Relaxed structures: amorphous Ge13Se69Te18

A learned potential made each cell by melting and quenching, and DFT then relaxed it at 0 K.

A cell of the glass, with its volume free (Ge13Se69Te18), relaxed in r2SCAN+rVV10:
100
Lattice="14.651 0 0 0 14.651 0 0 0 14.651" pbc="T T T"
Ge 5.444 11.132 0.213
Se 12.519 1.486 0.294
Se 9.913 4.867 0.295
Se 10.937 12.866 0.314
Se 9.919 9.142 0.511
Ge 13.074 13.854 0.637
Se 1.884 0.88 0.966
Ge 3.109 2.891 1.132
Te 13.662 10.332 1.388
Se 8.695 1.241 1.478
Se 8.046 8.132 1.619
Se 3.807 8.239 1.822
Se 12.909 6.653 1.946
Se 1.863 4.62 2.25
Te 5.335 6.209 2.229
Se 8.22 12.15 2.191
Se 14.507 3.296 2.317
Se 5.117 2.636 2.351
Se 5.886 11.724 2.533
Se 9.771 5.407 2.606
Se 2.527 12.125 2.566
Se 5.188 0.26 2.705
Se 13.9 13.461 2.851
Ge 2.864 14.478 2.885
Te 12.262 8.718 3.31
Ge 13.162 4.831 3.497
Se 11.023 3.816 3.837
Se 12.121 0.027 3.894
Ge 8.201 9.004 3.878
Se 9.281 11.125 4.032
Se 7.247 4.518 4.222
Se 6.035 9.409 4.847
Se 1.778 0.428 4.933
Se 7.301 2.329 4.969
Se 2.208 11.739 4.95
Te 4.919 5.354 5.101
Se 1.133 9.693 5.11
Se 2.737 2.569 5.184
Se 14.491 5.759 5.26
Se 2.7 7.915 5.307
Se 9.092 7.471 5.383
Se 12.989 7.337 6.03
Se 12.962 0.097 6.081
Se 9.147 13.965 6.099
Te 12.647 11.304 6.324
Se 14.001 2.247 6.366
Se 10.194 1.34 6.702
Te 6.47 7.644 6.653
Se 5.248 0.11 6.754
Ge 4.07 2.133 7.118
Se 8.198 2.577 7.151
Se 3.823 8.147 7.358
Se 5.295 4.11 7.506
Te 10.348 10.496 7.6
Te 12.443 3.495 7.967
Se 14.394 11.997 8.066
Te 9.289 5.492 8.214
Se 4.317 11.401 8.243
Te 9.088 12.833 8.37
Te 13.83 6.459 8.67
Se 7.339 9.51 8.666
Ge 4.572 13.702 8.762
Te 1.1 9.994 8.943
Se 2.744 1.974 9.146
Se 2.327 14.299 9.167
Te 13.533 0.036 9.485
Se 2.64 5.201 9.549
Se 10.438 7.277 9.632
Se 13.888 8.719 9.994
Se 9.335 3.768 10.089
Se 4.564 6.425 10.123
Se 13.336 2.491 10.185
Ge 8.682 8.656 10.424
Te 4.789 10.345 10.537
Se 6.043 14.164 10.546
Te 6.86 3.058 10.631
Se 13.588 5.565 11.133
Se 11.906 13.494 11.056
Se 9.973 10.437 11.406
Ge 1.295 5.479 11.533
Se 5.925 5.21 11.642
Te 4.555 1.252 11.848
Te 2.68 11.223 12.123
Se 13.29 11.967 12.159
Se 7.414 8.069 12.379
Se 9.437 1.227 12.573
Se 2.242 7.311 12.675
Se 1.264 3.429 12.775
Ge 8.63 9.905 13.31
Se 3.487 3.653 13.546
Se 7.288 11.85 13.536
Se 0.036 13.083 13.685
Se 5.799 0.705 13.983
Se 13.484 8.819 14.023
Se 3.766 12.628 14.007
Ge 7.767 2.046 14.07
Se 7.712 4.447 14.291
Se 4.709 8.881 14.42
Ge 10.372 0.514 14.632
Te 0.637 7.074 14.647

A cell of the glass, with its volume free (Ge13Se69Te18), relaxed in r2SCAN+rVV10:
100
Lattice="14.6514 0 0 0 14.6514 0 0 0 14.6514" pbc="T T T"
Se 7.553 0.722 0.024
Se 13.986 0.463 0.174
Se 3.993 8.478 0.368
Se 14.236 12.743 0.515
Se 0.743 3.504 0.807
Se 10.586 11.392 0.753
Se 3.811 11.589 0.778
Se 7.732 9.17 1.103
Se 10.766 1.5 1.165
Se 0.67 5.868 1.213
Se 9.569 3.538 1.455
Se 0.753 9.425 1.711
Se 11.744 9.515 1.689
Te 4.034 13.993 1.833
Te 11.258 5.404 2.009
Te 4.827 2.578 2.119
Ge 2.447 10.858 2.533
Se 9.832 0.022 2.763
Te 2.028 2.623 2.787
Ge 14.212 13.028 2.884
Se 7.325 5.504 2.988
Te 6.489 7.783 2.962
Te 6.6 12.975 3.484
Se 13.639 0.587 3.581
Se 14.584 8.821 3.832
Se 12.458 11.879 4.001
Se 1.607 12.546 3.96
Se 3.742 9.635 4.149
Se 9.51 10.26 4.112
Ge 11.628 14.116 4.267
Se 7.209 2.046 4.47
Se 10.81 5.576 4.498
Te 14.366 4.277 4.676
Se 2.738 5.985 4.72
Te 5.287 3.766 4.766
Ge 1.978 8.255 4.913
Se 8.805 12.387 4.871
Se 11.97 3.573 5.039
Se 8.022 8.711 4.987
Te 5.091 12.391 5.706
Se 3.312 2.445 5.763
Se 8.935 2.841 5.83
Se 11.155 14.299 6.619
Se 1.836 14.492 6.625
Se 7.398 5.433 6.937
Ge 2.023 5.905 7.024
Se 13.003 1.095 7.217
Se 0.189 4.429 7.223
Te 5.49 7.021 7.193
Se 1.477 8.247 7.218
Se 6.044 14.229 7.159
Te 11.817 9.589 7.286
Se 0.899 12.683 7.781
Se 8.866 1.797 7.907
Te 3.831 0.77 8.028
Se 9.391 9.304 7.994
Se 8.447 11.458 8.268
Se 11.301 4.364 8.483
Se 3.652 5.105 8.517
Se 12.329 2.255 9.08
Se 6.391 8.473 9.13
Se 4.812 10.216 9.058
Te 7.778 3.674 9.412
Te 1.917 3.26 9.614
Se 12.772 9.296 9.645
Se 4.095 13.25 9.704
Se 5.707 2.315 9.848
Se 13.881 7.225 9.775
Se 0.157 13.639 9.79
Se 11.542 12.662 9.996
Ge 12.203 5.611 10.309
Ge 9.275 12.054 10.407
Ge 2.151 13.063 10.992
Se 10.278 6.641 11.212
Se 3.453 7.429 11.206
Se 7.915 13.813 11.242
Ge 3.942 9.749 11.265
Se 9.177 2.644 11.492
Se 1.85 10.801 11.694
Se 13.202 4.012 11.806
Se 2.636 3.857 11.959
Se 9.344 10.325 12.046
Se 11.952 13.226 12.244
Te 5.217 3.704 12.367
Ge 9.715 4.7 12.497
Se 6.961 7.041 12.538
Se 5.837 10.551 12.504
Se 2.295 0.171 12.628
Se 0.006 0.757 12.632
Se 13.087 9.547 13.006
Ge 11.325 11.116 13.14
Ge 3.203 6.817 13.5
Se 11.726 4.088 13.681
Se 0.828 6.719 13.709
Te 8.145 13.103 13.736
Se 7.986 5.441 13.996
Ge 6.155 8.739 14.018
Te 4.993 0.695 14.214
Te 11.658 7.916 14.388
Se 4.313 4.972 14.505

A cell of the glass, with its volume free (Ge13Se69Te18), relaxed in r2SCAN+rVV10:
100
Lattice="14.6775 0 0 0 14.6775 0 0 0 14.6775" pbc="T T T"
Se 9.3 11.873 0.028
Se 4.645 9.342 0.214
Ge 10.875 7.134 0.284
Se 13.476 14.32 0.378
Se 1.839 3.755 0.482
Te 2.505 1.316 0.636
Se 5.647 7.182 0.917
Se 12.926 6.396 1.159
Se 5.803 13.118 1.617
Te 8.032 5.066 1.665
Se 14.129 10.836 1.677
Se 9.248 7.323 1.991
Se 5.943 2.319 2.155
Te 3.444 4.766 2.27
Te 1.706 7.571 2.417
Se 12.221 11.955 2.472
Ge 6.747 0.179 2.932
Se 10.595 10.316 2.868
Te 3.027 11.3 2.979
Se 5.996 7.965 3.129
Se 9.112 14.599 3.075
Se 2.611 13.647 3.538
Se 12.594 1.348 3.784
Te 0.409 9.724 3.918
Se 14.495 14.548 3.878
Se 7.528 4.575 4.216
Se 14.201 4.894 4.161
Se 2.867 3.303 4.316
Se 12.967 8.053 4.465
Te 5.075 6.209 4.736
Se 4.935 10.738 4.752
Se 5.691 0.071 5.049
Se 11.06 5.677 5.001
Se 11.333 9.638 5.003
Se 9.366 0.956 5.183
Ge 13.298 2.998 5.339
Se 2.529 7.121 5.351
Se 13.847 12.831 5.377
Ge 1.522 4.937 5.46
Te 8.732 6.351 5.604
Te 8.249 11.658 5.723
Ge 7.741 14.171 6.159
Se 11.367 3.824 6.497
Se 4.337 11.995 6.604
Se 0.233 2.158 6.815
Se 6.045 3.626 7.096
Te 14.008 8.765 7.305
Te 0.902 12.934 7.258
Se 10.147 11.738 7.411
Se 4.117 2.274 7.513
Se 1.116 4.453 7.738
Se 11.492 0.938 8.014
Se 3.497 10.348 8.059
Se 9.261 1.795 8.263
Se 12.6 6.855 8.285
Se 7.79 14.67 8.513
Te 2.628 6.853 8.565
Se 8.95 8.193 8.728
Se 5.502 9.204 8.721
Te 5.726 5.383 8.97
Ge 8.949 10.554 9.091
Se 6.663 11.178 9.425
Se 14.205 13.329 9.35
Se 0.24 9.582 9.589
Se 4.146 1.993 9.807
Se 11.07 7.765 9.766
Se 0.091 1.868 9.938
Se 13.273 11.197 9.982
Ge 12.389 1.754 10.056
Se 8.04 4.958 10.074
Se 2.599 13.672 10.191
Se 4.891 14.487 10.209
Se 11.523 3.941 10.352
Se 10.071 11.354 11.036
Se 2.477 6.631 11.121
Te 7.931 2.837 11.407
Te 2.553 11.563 11.548
Se 11.736 0.166 11.677
Te 4.786 6.286 12.123
Se 0.605 1.629 12.291
Se 14.291 5.431 12.297
Te 5.351 9.081 12.459
Se 6.429 12.281 12.55
Ge 12.104 4.517 12.591
Se 12.813 8.72 12.604
Se 7.878 8.645 12.719
Ge 8.432 10.969 12.683
Se 10.19 5.877 13.074
Ge 13.176 1.161 13.266
Se 6.775 3.977 13.446
Se 4.22 0.98 13.467
Te 14.086 12.326 13.629
Ge 14.084 7.152 13.924
Se 1.976 12.294 13.92
Se 8.19 0.723 14.107
Se 11.261 9.381 14.227
Se 12.043 2.932 14.346
Ge 6.17 1.917 14.491
Ge 7.352 13.229 14.531
Se 1.437 8.166 14.582

A cell of the glass, with its volume free (Ge13Se69Te18), relaxed in r2SCAN+rVV10:
100
Lattice="14.7645 0 0 0 14.7645 0 0 0 14.7645" pbc="T T T"
Se 7.012 0.131 0.143
Se 13.364 6.205 0.158
Te 2.137 13.222 0.191
Se 13.649 1.93 0.308
Se 1.602 3.693 0.719
Se 6.895 3.473 0.788
Te 9.146 2.142 0.983
Ge 12.426 8.238 0.995
Ge 4.052 10.159 0.978
Te 2.172 7.248 1.202
Se 3.424 5.067 1.512
Se 10.183 7.62 1.52
Se 0.065 0.437 1.661
Se 10.745 4.073 1.808
Se 6.022 9.188 1.923
Te 7.373 5.604 2.055
Te 6.899 13.335 2.23
Se 2.129 10.529 2.37
Se 12.292 2.511 2.49
Se 13.178 13.708 2.488
Se 10.295 11.539 2.68
Te 3.966 14.503 3.015
Se 13.422 8.838 3.071
Se 3.506 2.362 3.37
Te 9.425 13.851 3.352
Se 0.733 5.886 3.866
Se 13.304 6.759 4.121
Se 5.912 9.443 4.235
Te 2.846 12.158 4.179
Se 6.246 5.676 4.319
Ge 9.297 10.628 4.617
Se 7.381 2.164 4.652
Se 2.059 7.647 4.682
Se 9.535 8.261 4.734
Se 7.007 11.457 4.741
Te 12.544 14.265 4.916
Ge 5.06 2.133 5.148
Te 11.066 2.064 5.196
Se 4.85 14.529 5.495
Ge 7.739 4.308 5.632
Se 9.997 4.724 5.932
Te 13.533 2.504 6.46
Se 10.341 11.27 6.664
Se 4.382 3.713 6.774
Ge 10.205 8.902 6.932
Se 1.425 7.739 6.954
Se 1.103 10.879 7.04
Se 0.779 13.25 7.166
Se 13.479 4.857 7.307
Se 6.656 8.754 7.32
Se 8.099 13.919 7.355
Se 12.324 7.997 7.456
Se 6.536 4.238 7.725
Se 4.536 11.935 7.677
Se 6.376 0.595 8.114
Se 3.388 7.022 8.14
Se 10.046 14.737 8.308
Se 8.585 7.935 8.402
Ge 5.439 10.097 8.902
Ge 4.948 13.749 9.161
Se 9.043 3.761 9.294
Ge 0.428 10.652 9.309
Ge 1.342 13.798 9.434
Se 3.163 0.543 9.551
Se 12.932 4.747 9.636
Ge 12.77 8.959 9.581
Se 12.921 11.319 9.588
Se 3.717 8.633 9.79
Se 13.933 14.67 9.809
Se 0.311 8.342 9.891
Se 1.984 4.886 10.088
Te 10.601 5.672 10.103
Se 10.36 13.442 10.246
Te 4.425 4.307 10.502
Se 6.724 10.928 10.73
Se 1.839 11.881 10.742
Se 7.336 6.932 11.247
Se 9.752 9.726 11.172
Se 5.415 12.804 11.29
Se 11.644 8.228 11.537
Se 0.998 3.269 11.578
Te 7.887 3.608 11.591
Se 7.821 1.057 11.746
Se 11.784 2.052 11.687
Ge 10.099 0.37 11.898
Se 13.554 0.593 12.132
Te 14.548 7.136 12.823
Se 4.264 5.084 12.93
Se 2.462 14.608 12.871
Ge 2.619 3.411 13.342
Se 4.047 1.497 13.398
Te 9.128 10.099 13.547
Te 7.493 7.583 13.568
Se 0.199 9.444 13.855
Se 8.289 13.113 13.855
Se 10.51 13.838 13.889
Se 3.445 8.547 14.116
Te 9.856 6.173 14.2
Se 12.749 10.129 14.336
Se 4.551 12.192 14.681

A cell of the glass, with its volume free (Ge13Se69Te18), relaxed in r2SCAN+rVV10:
100
Lattice="14.6648 0 0 0 14.6648 0 0 0 14.6648" pbc="T T T"
Se 2.039 7.211 0.106
Te 12.834 7.075 0.188
Se 8.586 9.939 0.33
Se 13.396 12.488 0.34
Ge 9.746 1.365 0.372
Te 4.552 7.345 0.411
Se 11.257 3.18 0.556
Te 3.055 10.968 0.732
Se 4.834 4.852 0.963
Se 6.424 13.441 1.062
Se 4.373 1.66 1.152
Se 13.546 9.331 1.222
Se 1.028 0.414 1.523
Se 13.94 5.451 1.938
Se 8.306 5.61 2.172
Ge 4.957 11.918 2.214
Se 9.7 0.275 2.457
Te 2.288 2.442 2.508
Te 1.385 6.686 2.532
Se 10.421 8.206 2.683
Te 10.501 4.305 2.939
Se 1.824 10.282 2.859
Se 6.351 10.161 3.047
Se 4.603 4.893 3.317
Ge 12.366 9.427 3.262
Se 0.219 14.106 3.473
Se 8.261 1.992 3.591
Se 12.651 2.166 3.586
Se 12.222 11.735 3.814
Te 8.186 11.79 3.812
Ge 1.792 12.39 3.932
Se 6.227 0.939 4.037
Se 4.013 13.231 3.992
Te 7.06 4.82 4.287
Se 14.571 3.255 4.362
Se 9.078 7.862 4.656
Se 13.678 8.702 5.133
Ge 11.854 1.393 5.716
Ge 13.538 11.016 5.667
Te 10.041 5.491 5.787
Se 10.229 14.288 5.863
Se 1.98 6.425 6.009
Te 3.584 8.402 6.106
Se 1.039 11.853 6.131
Se 10.001 9.384 6.229
Se 8.326 11.07 6.222
Se 6.35 0.028 6.264
Te 2.326 3.051 6.524
Se 2.5 0.503 6.607
Se 5.698 7.262 6.883
Se 13.608 0.376 6.95
Se 10.902 3.128 7.15
Se 6.449 3.653 7.182
Se 12.978 6.284 7.194
Se 7.582 1.597 7.415
Ge 11.798 13.612 7.524
Se 12.332 11.295 7.704
Ge 0.531 6.802 7.9
Te 4.204 3.728 8.412
Te 13.003 4.014 8.426
Se 0.442 9.045 8.701
Se 3.619 11.589 8.806
Ge 2.406 0.225 8.979
Se 5.502 6.75 9.181
Se 8.975 4.69 9.522
Se 1.637 12.68 9.547
Se 1.242 5.383 9.719
Se 10.976 14.067 9.694
Se 0.956 1.921 9.789
Se 4.604 0.473 9.872
Se 8.738 8.392 9.965
Se 2.196 8.79 10.268
Se 7.245 12.387 10.281
Se 6.446 8.485 10.432
Ge 4.907 12.845 10.366
Te 13.192 13.382 10.833
Te 9.762 2.669 10.896
Ge 9.473 6.412 11.084
Se 6.071 3.474 11.171
Se 11.818 6.706 11.362
Se 1.176 7.051 11.435
Te 14.458 0.92 11.855
Te 11.168 10.67 11.998
Se 13.554 9.979 12.139
Se 7.583 13.885 12.076
Ge 7.992 3.527 12.588
Te 4.026 3.875 12.604
Se 4.099 12.428 12.601
Se 14.149 4.541 12.792
Se 11.718 4.876 13.033
Se 8.509 5.819 13.208
Se 0.122 11.737 13.299
Se 10.701 14.57 13.407
Se 3.664 1.548 13.583
Se 10.126 8.89 13.567
Se 6.717 10.166 13.572
Ge 6.29 12.503 13.563
Se 7.551 2.049 14.399
Se 12.841 0.072 14.515
Se 0.304 3.447 14.557

A cell of the glass, with its volume free (Ge13Se69Te18), relaxed in r2SCAN+rVV10:
100
Lattice="14.6999 0 0 0 14.6999 0 0 0 14.6999" pbc="T T T"
Se 3.991 1.921 0.048
Se 10.33 9.994 0.042
Ge 4.352 14.219 0.07
Ge 9.984 2.115 0.492
Te 2.438 6.343 0.59
Se 13.57 0.212 0.674
Ge 8.157 5.138 0.698
Te 12.01 12.775 0.711
Se 3.854 10.116 1.141
Se 0.753 8.14 1.217
Se 6.054 5.99 1.4
Se 11.228 3.861 1.571
Se 9.45 0.117 1.706
Se 6.854 8.138 1.97
Se 7.486 11.222 1.954
Te 0.911 14.427 2.092
Se 4.549 13.845 2.42
Se 2.303 4.594 2.475
Ge 5.136 11.533 2.541
Te 14.557 3.9 2.571
Se 9.469 4.965 2.667
Te 11.101 8.226 2.711
Ge 2.202 9.354 2.684
Se 6.598 2.305 2.965
Se 12.998 9.927 3.031
Se 12.14 12.064 3.234
Se 1.275 11.211 3.799
Te 8.785 1.264 3.962
Se 8.436 11.697 4.042
Se 0.172 0.771 4.31
Se 7.393 7.865 4.322
Se 2.644 7.873 4.482
Se 4.98 2.175 4.656
Se 4.861 11.046 4.843
Se 14.11 4.482 5.006
Se 11.508 7.245 5.082
Ge 7.027 10.088 5.102
Se 4.512 4.42 5.188
Se 13.815 6.809 5.165
Se 14.284 13.697 5.76
Te 1.557 9.739 5.989
Se 11.097 10.97 6.455
Se 7.731 1.874 6.743
Te 1.797 12.998 6.846
Se 4.987 7.552 6.893
Ge 5.706 5.276 7.064
Se 8.076 5.6 7.079
Te 9.676 9.113 7.533
Se 7.355 10.181 7.473
Se 8.265 13.047 7.524
Se 9.456 0.415 7.604
Se 11.102 3.333 7.832
Te 5.727 13.921 7.801
Se 12.657 11.671 8.018
Ge 8.749 3.572 8.103
Te 11.577 5.757 8.394
Se 4.324 12.042 8.493
Se 1.959 0.3 8.604
Te 0.657 6.112 8.666
Se 14.546 1.217 8.772
Se 1.997 8.276 8.791
Se 4.911 4.295 9.06
Se 4.332 7.983 9.097
Se 11.439 13.343 9.277
Se 5.83 0.614 9.993
Se 13.322 8.69 9.95
Se 7.634 7.239 10.238
Se 8.365 3.434 10.451
Ge 6.64 5.076 10.498
Te 13.315 14.479 10.522
Te 1.476 11.243 10.557
Se 6.831 11.519 10.601
Se 11.067 5.768 10.904
Se 9.098 10.782 10.945
Se 0.375 5.476 11.112
Se 12.047 10.246 11.243
Se 2.47 2.572 11.385
Ge 13.129 6.827 11.433
Ge 6.894 13.782 11.492
Se 9.145 14.45 11.522
Te 2.677 13.592 11.589
Te 4.931 9.805 12.014
Se 4.599 2.171 12.535
Se 3.109 7.95 12.505
Ge 7.413 7.165 12.63
Se 1.032 1.322 12.68
Se 5.757 5.429 12.677
Te 1.275 9.706 12.8
Se 12.693 3.399 12.875
Te 9.726 12.271 12.935
Se 11.252 1.564 13.214
Se 6.77 9.205 13.64
Ge 12.29 9.623 13.561
Se 12.97 7.35 13.742
Se 9.352 6.481 13.823
Se 6.48 13.67 13.876
Se 0.006 3.1 14.024
Se 2.587 12.823 14.047
Se 13.855 11.281 14.451
Se 7.844 2.938 14.554
